Relaxed structures: Mg3W on amorphous SiO2

The learned potential PET-MAD made the oxide and the electrode by melting and quenching. DFT then relaxed the atoms toward forces of 0.1 eV/Å.

A periodic stack of oxide and electrode (Mg43O68Si34W14), relaxed in r2SCAN:
159
Lattice="10.5 0 0 0 10.5 0 0 0 27.1132" pbc="T T T"
O 7.351 7.919 0.249
O 5.697 5.782 0.325
Si 3.679 8.752 0.422
O 7.461 0.072 0.675
Si 5.393 4.231 0.677
O 6.85 3.539 0.86
O 9.465 4.378 0.889
Si 0.41 5.118 0.996
Si 6.209 7.124 1.087
O 4.929 8.107 1.221
O 1.646 4.129 1.348
O 3.026 9.854 1.393
Si 8.259 3.621 1.673
O 8.782 2.099 1.861
O 4.344 4.138 1.913
Si 8.03 0.679 2.049
O 2.871 1.929 2.063
O 0.235 6.269 2.125
Si 2.862 3.535 2.233
O 6.846 6.716 2.511
Si 2.65 0.402 2.552
O 9.071 10.081 2.608
O 1.103 0.161 2.919
O 6.822 0.971 3.087
O 7.897 4.344 3.079
Si 10.471 6.753 3.648
Si 10.354 9.891 3.565
Si 7.505 5.81 3.695
O 2.579 3.963 3.761
O 0.19 8.345 3.762
O 3.557 0.161 3.874
O 8.955 6.432 4.135
O 0.271 2.533 4.47
O 1.127 6.091 4.57
Si 6.729 1.103 4.699
Si 2.372 5.108 4.894
O 6.442 5.681 4.896
O 9.98 0.071 5.004
O 5.28 1.777 5.078
O 3.743 5.878 5.118
O 8.086 1.919 5.226
Si 3.922 0.866 5.283
Si 9.671 1.625 5.319
O 6.737 10.131 5.323
O 5.305 7.964 5.452
O 2.596 1.692 5.783
Si 1.306 2.68 5.767
Si 5.196 6.36 5.77
O 1.806 4.166 6.135
Si 5.801 9.236 6.365
O 4.297 10.228 6.402
O 10.489 2.113 6.734
O 5.191 6.046 7.309
Mg 1.001 7.552 8.254
Mg 3.687 9.97 8.394
Mg 9.554 2.744 8.558
Mg 6.814 9.136 8.816
Mg 4.46 6.838 8.901
Mg 3.05 2.664 9.108
Mg 0.659 0.327 9.271
Mg 9.626 5.681 9.993
Mg 5.764 1.208 10.138
Mg 2.077 5.464 10.348
Mg 9.534 8.659 10.312
Mg 7.315 3.754 10.431
W 2.267 8.58 10.494
W 8.787 1.186 10.883
Mg 6.841 6.896 10.873
W 4.828 8.906 10.886
W 2.875 0.478 10.977
Mg 0.801 2.761 11.112
W 7.183 9.783 11.601
Mg 4.176 3.243 11.698
W 0.249 0.031 12.093
Mg 3.942 6.589 12.34
Mg 0.948 7.3 12.668
W 5.084 0.504 12.933
W 7.257 2.093 12.886
W 2.946 9.403 12.901
Mg 9.274 4.782 12.998
Mg 6.359 4.97 13.108
Mg 8.65 7.693 13.127
Mg 2.242 1.602 13.48
W 9.882 2.047 13.58
Mg 1.85 4.542 13.788
W 8.312 10.418 13.754
Mg 5.799 8.43 13.982
Mg 4.594 2.9 14.517
Mg 0.606 9.864 14.812
Mg 2.916 7.527 15.117
W 7.388 3.243 15.219
W 6.469 0.782 15.297
Mg 5.026 5.528 15.58
Mg 0.068 6.906 15.557
Mg 3.75 10.421 15.595
Mg 7.765 6.078 15.66
Mg 10.092 4.089 15.845
W 8.975 1.371 15.953
Mg 8.309 9.022 16.192
Mg 1.465 2.029 16.27
Mg 2.472 4.854 16.937
Mg 5.47 8.392 17.204
Mg 5.002 2.633 17.344
Mg 0.036 10.41 17.808
Mg 8.06 3.581 17.951
Mg 7.23 0.55 18.264
Mg 8.306 6.981 18.418
Mg 5.654 5.423 18.524
Mg 3.121 10.388 18.867
O 1.279 9.437 19.059
O 9.882 7.497 19.607
Si 0.413 8.738 20.179
O 1.401 2.687 20.327
Mg 6.032 2.659 20.265
O 0.513 5.188 20.546
Si 10.347 6.579 20.929
Si 2.347 1.443 20.992
O 9.982 9.788 20.98
Si 0.623 3.733 21.25
O 1 7.685 21.315
O 9.586 3.327 21.501
O 3.411 2.396 21.939
O 9.074 6.508 21.9
O 7.04 3.047 22.098
O 1.205 0.885 22.175
Si 10.309 0.1 22.347
O 3.934 7.474 22.421
Si 8.617 2.553 22.492
O 8.973 1.016 22.551
O 6.765 7.881 22.555
O 1.364 3.881 22.7
O 3.773 4.907 22.892
Si 2.919 3.521 23.002
Si 7.977 6.89 23.029
Si 5.274 8.054 23.193
O 7.244 5.505 23.411
Si 7.041 3.94 23.557
Si 3.721 6.344 23.629
O 4.976 9.579 23.64
O 10.297 9.651 23.644
O 8.456 3.229 23.982
O 8.784 7.55 24.259
O 5.755 3.602 24.397
O 5.064 6.933 24.412
O 3.176 2.971 24.506
O 2.507 6.327 24.694
Si 9.842 8.657 24.818
Si 5.174 10.141 25.148
O 5.035 1.232 25.195
Si 4.621 2.772 25.196
O 0.692 8.009 25.365
O 6.666 9.681 25.512
Si 1.684 6.917 25.972
O 9.152 9.399 26.082
O 4.123 9.497 26.175
O 4.587 3.429 26.649
O 0.795 5.769 26.681
Si 7.672 9.373 26.723
O 2.641 7.586 27.097

A periodic stack of oxide and electrode (Mg43O68Si34W14), relaxed in r2SCAN:
159
Lattice="10.5 0 0 0 10.5 0 0 0 27.8658" pbc="T T T"
O 5.531 1.734 0.036
O 8.631 8.697 0.703
Si 10.053 7.916 0.813
Si 7.129 9.162 1.035
O 3.502 0.542 1.09
Si 6.12 1.589 1.531
O 0.488 9.028 1.48
O 6.918 0.187 1.659
O 10.27 6.557 1.711
O 6.671 8.01 2.048
O 6.77 3.005 2.089
O 1.388 0.748 2.303
O 2.38 6.347 2.312
O 4.553 4.678 2.368
Si 3 1.033 2.604
O 4.814 1.909 2.613
Si 0.435 10.049 2.709
Si 0.844 5.985 2.808
Si 5.428 3.453 2.969
O 0.786 4.373 3.042
Si 3.733 5.904 3.102
O 9.461 0.127 3.174
O 2.571 2.454 3.412
O 4.768 7.094 3.441
Si 6.289 7.644 3.542
O 3.525 10.376 3.654
Si 1.202 3.124 4.003
O 1.005 9.282 4.012
O 0.475 6.628 4.244
O 10.314 2.322 4.276
O 7.275 6.565 4.282
O 6.474 9.002 4.414
Si 9.355 1.028 4.545
O 5.677 3.757 4.515
O 3.177 5.396 4.511
O 7.803 1.407 4.924
Si 3.81 10.362 5.253
O 4.945 1.051 5.383
O 1.683 3.539 5.554
Si 0.905 9.682 5.574
O 10.111 0.178 5.735
Si 0.332 6.755 5.848
Si 6.485 1.273 5.935
Si 2.673 4.815 5.911
Si 7.628 6.437 5.883
Si 6.176 9.027 6.024
O 4.538 9.083 6.004
O 2.322 10.422 5.962
Si 5.661 4.022 6.134
O 9.243 6.356 6.155
O 0.608 8.282 6.34
O 6.775 5.17 6.45
O 1.56 5.866 6.525
O 4.116 4.391 6.611
O 6.944 7.736 6.633
O 6.776 10.369 6.716
O 6.295 2.658 6.762
Mg 0.452 3.13 7.705
Mg 10.038 0.364 9.417
Mg 8.115 4.98 9.401
Mg 8.375 8.194 9.597
Mg 7.711 2.078 9.986
Mg 1.979 8.655 9.975
W 10.424 3.076 10.34
Mg 2.634 4.033 10.262
Mg 4.875 1.556 10.552
Mg 0.134 5.951 10.573
Mg 5.038 7.525 10.639
Mg 1.801 1.135 11.027
Mg 5.502 4.696 11.765
Mg 7.171 9.775 11.933
W 7.618 6.8 11.951
Mg 8.568 4.126 12.05
Mg 10.083 8.826 12.074
W 9.568 1.517 12.155
Mg 2.485 6.451 12.568
W 0.948 3.787 12.708
Mg 3.563 9.594 12.653
Mg 3.625 2.223 13.142
W 10.02 6.104 13.347
Mg 6.876 2.123 13.369
W 5.562 7.339 13.396
W 0.893 0.402 13.732
W 8.862 0.09 14.205
Mg 7.303 5.148 14.302
W 8.167 8.034 14.254
W 9.859 2.884 14.457
Mg 4.19 4.934 14.636
Mg 5.907 9.997 14.657
W 0.165 8.322 14.828
Mg 3.22 7.852 15.112
W 2.759 0.141 15.342
W 1.869 2.528 15.293
Mg 1.297 5.425 15.383
W 6.126 7.342 15.848
Mg 4.788 2.121 15.86
Mg 9.055 6.182 16.334
Mg 0.034 0.611 16.406
Mg 7.763 1.89 16.392
Mg 8.325 9.189 16.738
Mg 6.228 4.645 16.924
Mg 0.028 3.408 17.339
Mg 4.815 9.687 17.341
Mg 3.105 4.048 17.512
Mg 1.426 8.799 17.529
Mg 3.987 6.786 17.794
Mg 2.508 1.215 17.895
Mg 7.008 7.247 18.531
Mg 0.884 6.047 18.576
Mg 5.305 2.223 18.798
Mg 8.198 3.78 19.057
Mg 7.03 0.013 19.171
Mg 9.842 0.877 19.465
Mg 5.428 4.925 19.727
Si 0.936 8.988 20.347
O 8.431 10.305 20.514
O 0.777 0.225 20.872
O 7.448 7.856 21.02
O 10.118 8.421 21.269
O 2.273 8.705 21.302
Si 8.622 9.019 21.444
O 5.733 5.749 21.722
O 3.219 6.309 21.834
O 4.91 8.267 21.841
Si 6.236 7.332 21.981
O 1.637 2.389 22.099
Si 3.329 7.909 22.159
Si 1.094 0.871 22.323
O 3.87 3.843 22.381
Si 4.331 5.372 22.545
O 8.282 9.339 23.018
Si 2.479 3.354 23.083
O 2.058 0.04 23.388
O 10.331 0.778 23.406
O 6.77 7.335 23.508
O 1.636 4.673 23.556
O 3.126 7.995 23.783
O 4.548 5.81 24.087
Si 7.545 8.566 24.23
O 2.864 2.572 24.442
Si 0.835 0.038 24.509
Si 3.716 6.967 24.897
O 0.098 6.286 24.965
O 0.46 9.064 25.044
O 6.441 9.467 25.017
Si 1.333 5.233 25.064
O 8.609 7.984 25.298
Si 10.179 7.737 25.594
O 1.094 1.092 25.731
O 2.553 6.139 25.66
Si 2.009 2.447 25.814
O 1.182 3.864 25.974
O 4.601 7.801 25.952
Si 5.384 9.198 26.225
O 4.313 10.409 26.441
O 3.072 2.232 27.005
O 10.476 7.583 27.169
Si 4.066 1.08 27.546
O 6.221 9.063 27.59
